Relaxed point defects in K3Na2AuP2 (P63/mmc)

Each is one defect in a periodic cell, named by the atoms that it adds and removes. Nearby atoms may have rearranged, and its site needn't be the most stable one. Unless it was free, the lattice is the bulk crystal's, which may come from another functional.

One P vacancy (Au8K24Na16P15, charge -3, atomic moments summing to 0.6 μB), relaxed in r2SCAN+rVV10:
63
Lattice="10.5417 0 0 5.2708 9.1294 0 0 0 18.7981" pbc="T T T"
K 10.587 3.096 0.914
K 5.322 3.069 1.026
K 7.98 7.677 1.009
K 13.201 7.68 1.022
P 2.676 1.594 2.188
P 7.983 1.592 2.226
P 10.594 6.13 2.178
P 5.326 6.15 2.239
Na 0.058 0.043 2.76
Na 5.31 0.047 2.831
Na 2.664 4.614 2.76
Na 7.946 4.616 2.755
Au 2.639 1.499 4.526
Au 10.531 6.087 4.516
Au 7.848 1.478 4.562
Au 5.269 6.075 4.573
K 10.513 3.017 4.948
K 5.248 3.047 5.135
K 7.89 7.587 5.125
K 13.177 7.57 5.133
P 2.607 1.472 6.915
P 10.506 6.046 6.905
Na 10.514 9.09 6.879
P 7.862 1.469 6.953
Na 7.89 4.506 6.995
Na 13.119 4.501 6.974
P 5.238 6.045 6.978
Na 15.781 9.111 6.992
K 10.506 3.001 8.52
K 5.209 2.947 8.64
K 7.903 7.572 8.615
K 13.083 7.557 8.631
K 5.244 6.054 10.239
K 2.725 1.342 10.288
K 7.72 1.375 10.304
K 10.464 6.218 10.281
Au 10.484 2.977 11.745
Na 2.695 4.57 11.75
Na 7.737 4.567 11.814
Na 5.214 8.931 11.848
P 5.189 2.984 11.927
P 7.814 7.521 11.894
P 13.105 7.523 11.92
Na 10.474 9.077 12.349
K 2.221 1.787 14.03
K 10.562 5.595 13.995
K 5.257 6.078 13.986
K 8.359 1.789 14.12
Au 8.03 7.683 14.245
Au 5.292 2.905 14.279
Au 13.063 7.704 14.27
Na 5.303 0.048 15.936
Na 0.059 0 16.193
Na 2.711 4.631 16.207
Na 7.92 4.671 16.177
P 10.596 3.1 16.32
P 5.344 3.125 16.623
P 7.968 7.679 16.603
P 13.252 7.678 16.618
K 2.692 1.605 17.793
K 7.985 1.604 17.815
K 10.613 6.142 17.781
K 5.341 6.157 17.872

One P vacancy (Au8K24Na16P15, charge +1), relaxed in r2SCAN+rVV10:
63
Lattice="10.5417 0 0 5.2708 9.1294 0 0 0 18.7981" pbc="T T T"
K 10.539 3.042 0.944
K 5.268 3.017 0.972
K 7.914 7.61 0.954
K 13.157 7.614 0.967
P 5.279 6.096 2.325
P 2.628 1.534 2.357
P 7.933 1.538 2.362
P 10.547 6.077 2.357
Na 2.68 4.591 2.74
Na 7.882 4.595 2.743
Na 5.283 9.103 2.743
Na 5.273 0.002 2.764
K 10.551 3.051 4.497
Au 2.627 1.521 4.744
Au 7.925 1.533 4.748
K 5.277 3.032 4.701
Au 5.26 6.082 4.69
Au 10.536 6.08 4.745
K 7.904 7.609 4.683
K 13.169 7.62 4.691
Na 0.006 0.005 6.655
Na 5.276 0.007 6.706
Na 2.654 4.586 6.658
Na 7.909 4.576 6.657
P 2.651 1.535 7.108
P 7.914 1.533 7.112
P 5.278 6.094 7.051
P 10.554 6.102 7.109
K 10.55 3.051 8.315
K 7.907 7.612 8.422
K 13.175 7.613 8.443
K 5.271 3.042 8.45
K 5.278 6.094 10.269
K 2.599 1.56 10.406
K 7.966 1.562 10.398
K 10.553 6.044 10.409
P 5.281 3.053 11.749
P 7.923 7.624 11.676
P 13.188 7.626 11.731
Na 10.538 9.127 12.193
Na 2.846 4.707 12.303
Na 7.685 4.736 12.279
Na 5.3 8.854 12.274
Au 10.56 3.056 13.109
Au 7.895 7.597 14.025
Au 5.266 3.02 14.104
Au 13.166 7.61 14.085
K 7.993 1.566 14.22
K 2.546 1.552 14.271
K 10.532 5.99 14.291
K 5.258 6.071 14.53
P 10.524 3.018 15.73
Na 10.541 9.128 16.039
Na 2.631 4.545 16.087
Na 7.875 4.536 16.066
Na 15.786 9.086 16.059
P 7.882 7.579 16.412
P 5.249 3.027 16.485
P 13.161 7.577 16.467
K 2.619 1.504 17.868
K 7.922 1.518 17.862
K 10.527 6.082 17.872
K 5.268 6.079 17.965

One P vacancy (Au8K24Na16P15, charge -1), loosely relaxed in r2SCAN+rVV10:
63
Lattice="10.5417 0 0 5.2708 9.1294 0 0 0 18.7981" pbc="T T T"
K 5.312 3.02 0.972
K 10.57 3.066 0.956
K 7.959 7.65 0.98
K 13.179 7.665 0.977
P 2.668 1.559 2.308
P 5.305 6.111 2.256
P 10.584 6.109 2.287
P 7.952 1.562 2.368
Na 0.052 0 2.746
Na 2.688 4.605 2.699
Na 7.933 4.622 2.722
Na 10.536 9.126 2.816
Au 5.251 6.083 4.6
Au 10.528 6.14 4.634
Au 2.652 1.5 4.657
Au 7.908 1.525 4.724
K 10.555 3.074 4.692
K 5.275 3.058 4.879
K 13.185 7.611 4.926
K 7.861 7.588 5.03
Na 10.507 9.122 6.708
Na 10.507 0.06 6.797
Na 7.928 4.513 6.812
Na 13.14 4.541 6.76
P 2.625 1.496 7.042
P 5.246 6.08 6.992
P 10.513 6.104 7.02
P 7.863 1.495 7.102
K 5.239 3.018 8.521
K 10.502 3.028 8.486
K 7.844 7.568 8.549
K 13.141 7.584 8.525
K 5.254 6.079 10.264
K 10.446 6.172 10.321
K 2.633 1.359 10.356
K 7.85 1.44 10.417
P 5.171 3.001 11.748
P 7.857 7.545 11.783
P 13.085 7.502 11.756
Au 10.423 2.863 11.887
Na 2.744 4.615 12.019
Na 7.709 4.631 12.01
Na 5.229 8.854 12.133
Na 10.478 9.086 12.374
K 2.225 1.747 14.143
Au 5.268 2.922 14.108
K 10.534 5.624 14.075
Au 8.02 7.673 14.143
Au 13.087 7.651 14.118
K 8.329 1.753 14.276
K 5.295 6.079 14.261
Na 5.315 0.026 15.917
Na 0.087 0.029 16.233
Na 2.667 4.614 16.25
Na 7.96 4.633 16.215
P 10.596 3.098 16.359
P 5.339 3.087 16.47
P 7.95 7.65 16.509
P 13.257 7.666 16.479
K 10.598 6.159 17.835
K 2.71 1.566 17.853
K 7.957 1.57 17.89
K 5.333 6.128 17.899

One P vacancy (Au8K24Na16P15, charge -2, atomic moments summing to 1 μB), relaxed in r2SCAN+rVV10:
63
Lattice="10.5417 0 0 5.2708 9.1294 0 0 0 18.7981" pbc="T T T"
K 10.583 3.09 0.934
K 5.32 3.062 1.002
K 7.98 7.674 0.991
K 13.199 7.676 1
P 5.322 6.144 2.249
P 2.677 1.59 2.259
P 7.979 1.588 2.295
P 10.596 6.127 2.25
Na 0.059 0.033 2.75
Na 2.673 4.614 2.737
Na 7.942 4.63 2.745
Na 5.314 0.045 2.83
Au 2.662 1.492 4.602
Au 7.835 1.474 4.636
Au 5.278 6.088 4.588
Au 10.535 6.113 4.594
K 10.522 3.026 4.834
K 5.252 3.075 5.027
K 7.886 7.589 5.044
K 13.198 7.568 5.033
Na 10.521 9.101 6.668
Na 7.898 4.511 6.896
Na 13.11 4.508 6.9
Na 15.778 9.122 6.896
P 2.636 1.46 6.989
P 7.827 1.455 7.022
P 5.241 6.049 6.984
P 10.506 6.087 6.981
K 10.498 2.994 8.504
K 5.214 3.007 8.583
K 7.852 7.55 8.573
K 13.138 7.538 8.582
K 2.645 1.407 10.333
K 5.245 6.056 10.262
K 10.478 6.114 10.324
K 7.8 1.423 10.356
P 5.203 2.936 11.847
Au 10.495 2.986 11.766
Na 2.716 4.579 11.811
P 7.848 7.537 11.828
P 13.081 7.547 11.846
Na 7.731 4.57 11.893
Na 5.217 8.927 11.929
Na 10.473 9.068 12.446
K 2.194 1.803 14.094
K 10.559 5.566 14.057
K 5.256 6.07 14.082
K 8.377 1.799 14.179
Au 5.288 2.885 14.207
Au 8.022 7.679 14.186
Au 13.054 7.703 14.204
Na 5.305 0.046 15.943
Na 0.062 0.008 16.227
Na 2.691 4.628 16.224
Na 7.93 4.662 16.221
P 10.586 3.094 16.385
P 7.951 7.668 16.55
P 5.332 3.121 16.555
P 13.249 7.668 16.556
K 2.691 1.592 17.82
K 7.969 1.589 17.843
K 10.604 6.145 17.81
K 5.328 6.148 17.88

One P vacancy (Au8K24Na16P15, charge -4, atomic moments summing to 0.3 μB), relaxed in r2SCAN+rVV10:
63
Lattice="10.5417 0 0 5.2708 9.1294 0 0 0 18.7981" pbc="T T T"
K 10.581 3.089 0.921
K 7.98 7.675 1.025
K 13.196 7.692 1.047
K 5.333 3.052 1.052
P 2.657 1.594 2.209
P 8.002 1.598 2.231
P 5.33 6.148 2.207
P 10.587 6.108 2.2
Na 0.054 0.038 2.759
Na 2.662 4.611 2.776
Na 7.949 4.604 2.761
Na 5.311 0.048 2.893
Au 5.275 6.084 4.538
Au 10.539 6.106 4.545
Au 7.739 1.416 4.567
Au 2.672 1.481 4.554
K 10.456 2.976 4.933
K 5.247 3.085 5.181
K 7.886 7.577 5.154
K 13.203 7.556 5.178
Na 10.525 9.125 6.609
P 5.244 6.046 6.939
P 7.815 1.446 6.983
P 2.647 1.464 6.963
Na 13.102 4.506 7.001
P 10.513 6.098 6.953
Na 7.903 4.496 7.093
Na 15.781 9.114 7.072
K 10.508 2.998 8.54
K 5.227 3.022 8.638
K 7.837 7.54 8.622
K 13.159 7.538 8.625
K 5.248 6.055 10.221
K 2.643 1.395 10.291
K 7.819 1.435 10.302
K 10.466 6.114 10.274
Na 2.654 4.571 11.741
Na 7.767 4.585 11.714
Na 5.253 8.961 11.732
Au 10.471 2.979 11.794
P 5.178 2.919 11.895
P 7.873 7.545 11.887
P 13.051 7.549 11.885
Na 10.467 9.065 12.469
K 5.265 6.071 13.918
K 2.228 1.786 14.025
K 10.552 5.605 13.999
K 8.391 1.808 14.051
Au 8.051 7.695 14.248
Au 13.033 7.725 14.248
Au 5.305 2.857 14.259
Na 5.3 0.054 15.978
Na 0.067 0.006 16.171
Na 2.696 4.633 16.18
Na 7.935 4.669 16.19
P 10.589 3.101 16.338
P 5.338 3.142 16.601
P 7.958 7.671 16.606
P 13.265 7.666 16.595
K 2.677 1.612 17.797
K 7.992 1.606 17.816
K 10.612 6.13 17.791
K 5.345 6.163 17.861

One K vacancy (Au8K23Na16P16, charge -1), relaxed in r2SCAN+rVV10:
63
Lattice="10.5417 0 0 5.2708 9.1294 0 0 0 18.7981" pbc="T T T"
K 5.277 2.961 0.949
K 7.993 7.658 0.914
K 13.105 7.654 0.944
P 5.295 6.104 2.201
P 7.881 1.508 2.445
P 2.711 1.502 2.465
P 10.558 6.176 2.471
Na 2.711 4.611 2.644
Na 7.877 4.605 2.628
Na 5.294 9.089 2.627
Na 5.292 0.031 2.791
K 10.554 3.052 3.445
Au 5.276 6.089 4.568
K 5.278 3.001 4.699
K 7.957 7.639 4.652
K 13.142 7.638 4.687
Au 2.524 1.595 4.842
Au 8.033 1.596 4.824
Au 10.548 5.953 4.847
Na 10.558 0.149 6.543
Na 8.044 4.509 6.545
Na 13.055 4.499 6.548
Na 5.272 0.001 6.782
P 5.272 6.088 6.932
P 2.687 1.503 7.181
P 7.865 1.5 7.163
P 10.547 6.141 7.186
K 10.536 3.037 8.246
K 7.85 7.575 8.441
K 5.266 3.093 8.458
K 13.22 7.576 8.455
K 5.268 6.084 10.207
K 2.695 1.49 10.406
K 7.845 1.485 10.404
K 10.545 6.15 10.408
P 10.534 3.034 11.389
P 5.26 3.083 11.806
P 7.851 7.57 11.752
P 13.211 7.571 11.799
Na 10.539 0.126 12.097
Na 8.02 4.49 12.097
Na 13.046 4.486 12.108
Na 10.519 9.105 12.328
K 5.275 6.085 13.531
Au 10.529 3.031 13.717
Au 7.891 7.59 14.12
Au 5.255 3.076 14.175
Au 13.196 7.575 14.167
K 7.886 1.505 14.544
K 2.623 1.512 14.575
K 10.533 6.072 14.583
Na 7.714 4.639 15.976
Na 2.807 4.66 15.96
Na 5.249 8.917 15.976
P 10.513 3.017 16.104
P 7.925 7.608 16.507
Na 10.528 9.107 16.5
P 5.245 2.98 16.56
P 13.119 7.607 16.553
K 5.27 6.084 17.826
K 8.278 1.738 18.08
K 2.245 1.778 18.104
K 10.563 5.609 18.109

One K vacancy (Au8K23Na16P16, charge -2, atomic moments summing to 0.3 μB), relaxed in r2SCAN+rVV10:
63
Lattice="10.5417 0 0 5.2708 9.1294 0 0 0 18.7981" pbc="T T T"
K 8.062 7.693 0.827
K 5.268 2.897 0.861
K 13.043 7.68 0.857
P 5.296 6.106 2.201
Na 5.287 0.022 2.548
P 2.691 1.509 2.535
P 7.897 1.518 2.498
P 10.556 6.155 2.545
Na 2.714 4.612 2.639
Na 7.875 4.605 2.601
Na 5.289 9.086 2.6
K 10.555 3.054 3.476
K 7.984 7.655 4.507
K 13.107 7.659 4.543
K 5.28 2.96 4.555
Au 5.272 6.087 4.582
Au 2.491 1.611 4.913
Au 8.067 1.614 4.879
Au 10.546 5.919 4.922
Na 10.555 0.139 6.521
Na 8.035 4.509 6.525
Na 13.064 4.501 6.536
Na 5.27 -0.001 6.79
P 5.268 6.084 6.935
P 2.684 1.499 7.24
P 7.862 1.497 7.207
P 10.547 6.139 7.248
K 10.534 3.035 8.261
K 5.267 3.093 8.438
K 7.846 7.571 8.415
K 13.222 7.577 8.435
K 5.267 6.082 10.213
K 2.697 1.487 10.436
K 7.839 1.481 10.424
K 10.545 6.151 10.438
P 10.529 3.029 11.419
P 5.259 3.084 11.736
P 7.851 7.569 11.683
P 13.212 7.569 11.728
Na 10.538 0.114 12.111
Na 8.013 4.493 12.111
Na 13.05 4.487 12.124
Na 10.521 9.104 12.348
K 5.273 6.085 13.583
Au 10.536 3.037 13.747
Au 7.891 7.596 14.041
Au 5.261 3.076 14.095
Au 13.202 7.581 14.088
K 7.872 1.499 14.647
K 2.654 1.5 14.697
K 10.535 6.111 14.707
Na 7.728 4.648 15.98
Na 2.802 4.657 15.979
Na 5.258 8.928 15.978
P 10.517 3.023 16.142
P 7.891 7.596 16.434
P 5.261 3.024 16.483
P 13.163 7.603 16.477
Na 10.533 9.114 16.768
K 5.275 6.089 17.815
K 8.26 1.727 18.141
K 2.233 1.771 18.18
K 10.556 5.596 18.195

One interstitial P atom (Au8K24Na16P17, charge +1), relaxed in r2SCAN+rVV10:
65
Lattice="10.5417 0 0 5.2708 9.1294 0 0 0 18.7981" pbc="T T T"
K 8.628 7.288 0.413
K 5.104 3.121 0.884
K 13.521 7.905 0.905
K 10.764 2.819 1.061
P 6.2 8.763 1.392
P 2.68 0.862 2.171
P 10.895 6.008 2.163
P 5.794 6.652 2.239
P 7.633 1.808 2.441
Na 8.153 4.652 2.635
Na 10.744 8.99 2.73
Na 13.334 5.122 3.013
Na 9.881 0.216 3.417
Au 2.474 1.495 4.458
Au 10.659 6.028 4.495
Au 5.17 6.446 4.545
K 8.021 7.589 4.498
Au 7.678 1.63 4.784
K 5.08 3.226 4.841
K 10.41 3.074 5.118
K 12.978 7.721 5.464
Na 5.055 0.122 6.696
Na 7.733 4.562 6.67
Na 12.954 4.585 6.716
Na 10.444 0 6.834
P 2.458 1.629 6.843
P 5.019 6.069 6.887
P 10.365 6.104 6.89
P 7.758 1.519 7.162
K 7.731 7.579 8.241
K 5.085 3.057 8.517
K 10.34 3.068 8.567
K 12.933 7.593 8.663
K 2.443 1.526 10.304
K 7.718 1.504 10.394
K 5.039 6.03 10.381
K 10.361 6.024 10.364
P 7.68 7.579 11.36
P 10.333 2.985 11.741
P 5.067 2.972 11.762
P 12.966 7.557 11.791
Na 7.716 4.611 12.099
Na 10.321 9.033 12.057
Na 15.677 9.051 12.097
Na 13.053 4.485 12.23
Au 8.05 7.498 13.673
K 7.86 1.535 13.873
K 2.684 1.408 14.141
Au 10.575 2.961 14.097
Au 5.243 3.097 14.127
Au 13.285 7.617 14.133
K 10.688 6.022 14.178
K 5.408 6.137 14.394
Na 10.585 0.118 16.021
Na 8.187 4.492 15.965
P 8.262 7.523 16.045
Na 10.858 9.125 15.998
Na 2.958 4.461 16.065
P 10.83 3.012 16.452
P 5.513 3.075 16.492
P 13.478 7.641 16.49
K 2.76 1.258 17.716
K 11.059 5.94 17.729
K 5.664 6.317 17.809
K 8.127 1.64 17.881

One interstitial P atom (Au8K24Na16P17, charge -1), loosely relaxed in r2SCAN+rVV10:
65
Lattice="10.5417 0 0 5.2708 9.1294 0 0 0 18.7981" pbc="T T T"
K 10.554 3.191 0.748
K 8.142 7.49 0.771
K 5.294 2.958 1.022
K 13.286 7.551 0.969
P 2.243 1.284 1.83
P 8.113 1.564 2.251
P 5.503 6.113 2.274
P 10.722 6.09 2.419
Na 15.703 8.989 2.548
Na 8.028 4.56 2.784
Na 5.696 0.053 2.894
Na 2.977 4.681 2.871
P 3.61 1.927 3.399
K 10.888 2.862 4.096
K 7.97 7.943 4.1
Au 8.087 1.441 4.625
Au 5.37 6.223 4.643
Au 10.389 5.965 4.776
K 5.602 3.199 5.099
K 13.095 7.487 5.069
Au 2.861 1.648 5.589
Na 7.942 4.726 6.544
Na 10.336 9.074 6.717
Na 15.728 9.128 6.713
Na 12.95 4.404 6.806
P 7.747 1.394 6.991
P 5.089 6.045 7.014
P 10.426 6.085 7.139
P 2.325 1.475 7.801
K 10.207 3.018 8.426
K 7.697 7.511 8.429
K 5.077 2.974 8.537
K 13.018 7.535 8.514
K 7.619 1.427 10.233
K 5.012 5.974 10.29
K 10.275 5.982 10.342
K 2.312 1.444 10.769
P 10.137 2.945 11.69
P 7.568 7.437 11.668
P 5.007 2.947 11.835
P 12.877 7.511 11.787
Na 7.634 4.481 12.114
Na 12.931 4.506 12.132
Na 10.235 8.978 12.077
Na 15.533 8.998 12.068
K 7.782 1.445 13.771
Au 10.431 2.956 14.024
Au 7.899 7.585 13.989
K 10.499 6.001 14.141
K 5.254 6.082 14.101
K 2.598 1.514 14.24
Au 5.246 3.049 14.196
Au 13.131 7.551 14.156
Na 0.06 0.006 16.03
Na 8.04 4.484 15.997
Na 5.483 0.006 16.056
Na 2.826 4.591 16.115
P 8.127 7.583 16.341
P 10.725 3.075 16.36
P 5.465 3.066 16.537
P 13.369 7.587 16.506
K 2.797 1.505 17.616
K 8.08 1.531 17.835
K 10.728 6.105 17.839
K 5.505 6.097 17.874

One interstitial P atom (Au8K24Na16P17, charge -3), relaxed in r2SCAN+rVV10:
65
Lattice="10.5417 0 0 5.2708 9.1294 0 0 0 18.7981" pbc="T T T"
P 5.293 9.123 -0.001
K 10.576 2.928 0.819
K 7.841 7.66 0.834
K 13.287 7.654 0.844
K 5.293 3.037 0.944
P 10.576 6.082 2.233
P 2.771 1.584 2.598
P 7.852 1.58 2.619
P 5.305 5.993 2.628
Na 5.275 9.123 2.61
Na 7.973 4.599 2.743
Na 13.182 4.586 2.749
Na 10.572 9.092 2.747
K 5.299 3.044 4.307
K 10.564 2.948 4.371
K 13.244 7.636 4.45
K 7.841 7.658 4.406
Au 10.534 6.069 4.61
Au 2.741 1.575 4.982
Au 7.845 1.563 5.003
Au 5.279 5.99 5.01
Na 5.269 0.099 6.627
Na 2.717 4.515 6.618
Na 7.827 4.521 6.613
Na 10.538 0.003 6.872
P 10.538 6.096 6.952
P 2.618 1.515 7.307
P 7.903 1.515 7.33
P 5.257 6.096 7.336
K 10.528 3.095 8.328
K 7.937 7.576 8.338
K 13.119 7.578 8.356
K 5.258 3.042 8.529
K 10.538 6.093 10.267
K 2.677 1.554 10.44
K 7.858 1.559 10.46
K 5.27 6.04 10.467
P 10.537 3.039 11.457
P 7.893 7.62 11.468
P 13.18 7.619 11.486
P 5.252 3.04 11.843
Na 10.532 0.003 11.924
Na 7.978 4.612 12.185
Na 13.091 4.614 12.171
Na 10.54 9.031 12.171
Au 10.547 3.127 13.784
Au 8.002 7.553 13.794
Au 13.1 7.558 13.813
Au 5.289 3.053 14.185
K 2.584 1.478 14.338
K 7.983 1.471 14.407
K 5.277 6.179 14.415
K 10.549 6.071 14.489
Na 5.276 0.007 16.048
Na 7.874 4.522 16.05
Na 2.674 4.52 16.051
Na 0.014 0.005 16.185
P 10.546 3.123 16.168
P 7.999 7.534 16.176
P 13.086 7.529 16.199
P 5.284 3.024 16.563
K 2.571 1.457 17.944
K 10.558 6.076 17.852
K 8.016 1.457 17.974
K 5.286 6.186 17.975

One interstitial P atom (Au8K24Na16P17, charge -2, atomic moments summing to 0.5 μB), relaxed in r2SCAN+rVV10:
65
Lattice="10.5417 0 0 5.2708 9.1294 0 0 0 18.7981" pbc="T T T"
P 5.295 9.12 -0.002
K 10.551 2.979 0.855
K 7.847 7.61 0.879
K 13.318 7.646 0.887
K 5.299 3.032 0.951
P 10.585 6.088 2.221
P 2.77 1.572 2.503
P 7.863 1.559 2.563
P 5.305 5.985 2.608
Na 0.073 0.018 2.664
Na 13.18 4.58 2.731
Na 10.571 9.082 2.714
Na 7.965 4.58 2.751
K 5.282 3.014 4.345
K 10.55 2.996 4.471
K 7.861 7.614 4.513
K 13.252 7.629 4.508
Au 10.556 6.092 4.594
Au 2.687 1.537 4.886
Au 7.863 1.548 4.948
Au 5.277 5.976 4.987
Na 5.27 0.089 6.616
Na 2.716 4.527 6.621
Na 7.818 4.518 6.652
Na 10.537 0.001 6.833
P 10.535 6.1 6.94
P 2.62 1.517 7.223
P 7.895 1.516 7.283
P 5.257 6.097 7.319
K 10.528 3.089 8.334
K 7.933 7.585 8.368
K 13.119 7.583 8.395
K 5.248 3.037 8.527
K 10.545 6.099 10.269
K 2.673 1.549 10.398
K 7.858 1.55 10.434
K 5.267 6.046 10.459
P 10.537 3.037 11.475
P 7.898 7.618 11.521
P 13.173 7.617 11.569
P 5.253 3.037 11.856
Na 10.533 0.001 11.961
Na 7.99 4.613 12.147
Na 13.092 4.605 12.165
Na 10.53 9.044 12.182
Au 10.546 3.142 13.806
Au 7.979 7.571 13.856
Au 13.148 7.591 13.907
Au 5.266 3.035 14.203
K 2.574 1.49 14.273
K 7.962 1.512 14.304
K 5.287 6.13 14.316
K 10.562 6.102 14.453
Na 7.89 4.531 16.047
Na 5.278 0.037 16.081
Na 2.677 4.532 16.06
Na 15.775 9.094 16.13
P 10.553 3.125 16.187
P 7.997 7.552 16.238
P 13.086 7.542 16.29
P 5.277 3.025 16.576
K 10.559 6.082 17.845
K 2.542 1.465 17.903
K 8.012 1.503 17.925
K 5.311 6.135 17.936

One interstitial P atom (Au8K24Na16P17, charge -4, atomic moments summing to 0.3 μB), relaxed in r2SCAN+rVV10:
65
Lattice="10.5417 0 0 5.2708 9.1294 0 0 0 18.7981" pbc="T T T"
P 5.297 9.122 0.001
K 10.541 2.955 0.774
K 7.849 7.626 0.787
K 13.289 7.656 0.817
K 5.369 3.076 0.889
P 10.625 6.115 2.298
Na 7.975 4.596 2.436
P 2.786 1.589 2.578
Na 5.283 9.124 2.609
P 7.857 1.548 2.676
Na 2.65 4.575 2.741
P 5.279 6.01 2.684
Na 10.58 9.115 2.754
K 10.531 2.973 4.312
K 5.332 3.067 4.276
K 7.849 7.617 4.328
K 13.25 7.635 4.349
Au 10.575 6.094 4.675
Au 2.743 1.573 4.962
Au 7.844 1.52 5.058
Au 5.249 6.013 5.065
Na 5.271 0.092 6.608
Na 2.713 4.525 6.601
Na 7.824 4.521 6.621
Na 15.785 9.118 6.849
P 10.526 6.09 7.012
P 2.609 1.515 7.287
P 7.89 1.523 7.384
P 5.256 6.081 7.39
K 10.525 3.09 8.302
K 7.93 7.581 8.312
K 13.116 7.58 8.359
K 5.248 3.037 8.525
K 10.539 6.102 10.273
K 2.671 1.554 10.435
K 7.857 1.559 10.487
K 5.266 6.046 10.491
P 10.533 3.055 11.403
P 7.898 7.615 11.417
P 13.177 7.622 11.502
P 5.259 3.05 11.785
Na 10.541 0.007 11.943
Na 7.98 4.615 12.182
Na 13.093 4.608 12.19
Na 10.531 9.043 12.194
Au 10.58 3.104 13.727
Au 8.003 7.594 13.741
Au 13.098 7.558 13.83
Au 5.261 3.027 14.122
K 2.585 1.481 14.424
K 7.986 1.507 14.49
K 10.519 6.049 14.521
K 5.308 6.15 14.476
Na 10.542 9.127 16.04
P 10.576 3.104 16.11
Na 2.661 4.522 16.053
P 8 7.564 16.121
Na 0.028 0.001 16.191
P 13.075 7.519 16.215
Na 7.875 4.519 16.364
P 5.236 2.993 16.499
K 10.484 6.037 17.907
K 2.573 1.457 17.97
K 8.009 1.487 18.019
K 5.322 6.16 18.019

One interstitial Na atom (Au8K24Na17P16, charge +1), relaxed in r2SCAN+rVV10:
65
Lattice="10.5417 0 0 5.2708 9.1294 0 0 0 18.7981" pbc="T T T"
Na 5.939 9.11 0.111
K 5.363 3.04 0.939
K 13.167 7.581 0.959
K 10.559 3.197 1.066
K 8.216 7.397 1.171
P 2.633 1.443 2.093
P 5.355 6.158 2.169
P 7.997 1.505 2.267
P 10.733 6.067 2.537
Na 2.769 4.511 2.736
Na 5.335 0.051 2.793
Na 7.927 4.517 2.886
Na 0.052 0.009 3.049
Au 2.605 1.472 4.449
Au 5.311 6.1 4.523
Au 7.916 1.528 4.62
K 13.186 7.59 4.698
K 10.567 3.049 4.936
Au 10.547 6.085 4.881
K 5.227 3.036 5.014
K 7.919 7.609 5.056
Na 10.483 0.001 6.676
Na 7.909 4.566 6.734
Na 13.095 4.629 6.709
Na 10.566 9.078 6.724
P 2.607 1.523 6.869
P 5.251 6.09 6.926
P 7.887 1.535 7.01
P 10.467 6.088 7.249
K 5.222 3.036 8.404
K 10.493 3.028 8.55
K 13.153 7.606 8.467
K 7.844 7.602 8.584
K 2.576 1.496 10.223
K 7.883 1.519 10.321
K 5.254 6.094 10.284
K 10.474 6.083 10.413
P 5.181 3.022 11.549
P 13.134 7.581 11.704
P 10.499 3.025 11.884
Na 13.173 4.567 12.037
P 7.852 7.587 12.009
Na 5.306 0.048 12.092
Na 7.803 4.47 12.14
Na 15.697 9.112 12.146
K 2.64 1.514 13.686
K 10.492 6.104 13.83
Au 5.278 3.031 13.915
K 5.297 6.077 13.957
Au 13.191 7.613 14.082
K 7.924 1.546 14.215
Au 10.598 3.04 14.282
Au 7.874 7.672 14.431
Na 0.066 0.021 15.838
Na 13.149 4.609 15.898
Na 10.547 9.101 16.01
Na 8.016 4.652 16.123
P 5.429 3.078 16.264
P 13.234 7.641 16.443
P 10.602 3.018 16.639
P 7.884 7.706 16.788
K 2.911 1.747 17.659
K 5.255 5.958 17.74
K 7.903 1.553 17.824
K 10.655 6.116 17.866

One interstitial Au atom (Au9K24Na16P16, charge +1), relaxed in r2SCAN+rVV10:
65
Lattice="10.5417 0 0 5.2708 9.1294 0 0 0 18.7981" pbc="T T T"
K 8.481 7.284 0.473
K 5.371 3.489 0.908
K 13.309 7.825 0.86
K 10.69 3.002 1.038
P 5.752 6.874 2.239
P 10.845 6.214 2.251
Au 6.859 9.081 2.275
P 2.976 1.872 2.516
P 7.79 1.982 2.472
Na 5.408 0.162 2.792
Na 8.189 4.889 2.802
Na 13.133 4.793 2.956
Na 14.833 9.119 3.215
K 5.327 3.366 4.52
Au 5.206 6.458 4.525
Au 10.524 5.9 4.567
Au 7.71 1.521 4.825
K 10.525 2.826 4.779
Au 2.836 1.65 4.901
K 8.006 7.662 4.974
K 12.933 7.533 5.393
Na 7.846 4.341 6.667
Na 12.997 4.319 6.715
Na 5.119 0.057 6.8
P 5.048 5.926 6.85
Na 15.696 8.97 6.828
P 10.376 5.893 6.963
P 2.471 1.35 7.201
P 7.778 1.307 7.179
K 7.737 7.377 8.418
K 5.119 2.937 8.478
K 10.379 2.868 8.558
K 12.953 7.39 8.632
K 5.049 5.896 10.314
K 10.359 5.878 10.329
K 7.722 1.328 10.405
K 2.491 1.359 10.457
P 7.681 7.373 11.55
P 5.103 2.86 11.793
P 10.328 2.86 11.78
P 12.97 7.386 11.8
Na 7.714 4.411 12.086
Na 10.329 8.94 12.139
Na 15.725 8.987 12.109
Na 13.019 4.349 12.191
K 7.907 1.449 13.929
Au 7.96 7.615 13.871
K 10.54 5.983 14.007
K 5.304 6.128 14.015
Au 10.585 2.923 14.137
Au 5.35 3.098 14.147
Au 13.159 7.542 14.158
K 2.761 1.513 14.374
Na 5.537 0.07 16.049
Na 0.136 0.155 16.002
Na 8.094 4.597 15.959
Na 2.908 4.628 16.053
P 8.21 7.707 16.22
P 10.818 3.09 16.492
P 5.48 3.197 16.514
P 13.43 7.774 16.486
K 10.951 6.067 17.687
K 5.548 6.38 17.714
K 8.095 1.713 17.868
K 2.847 1.528 17.977
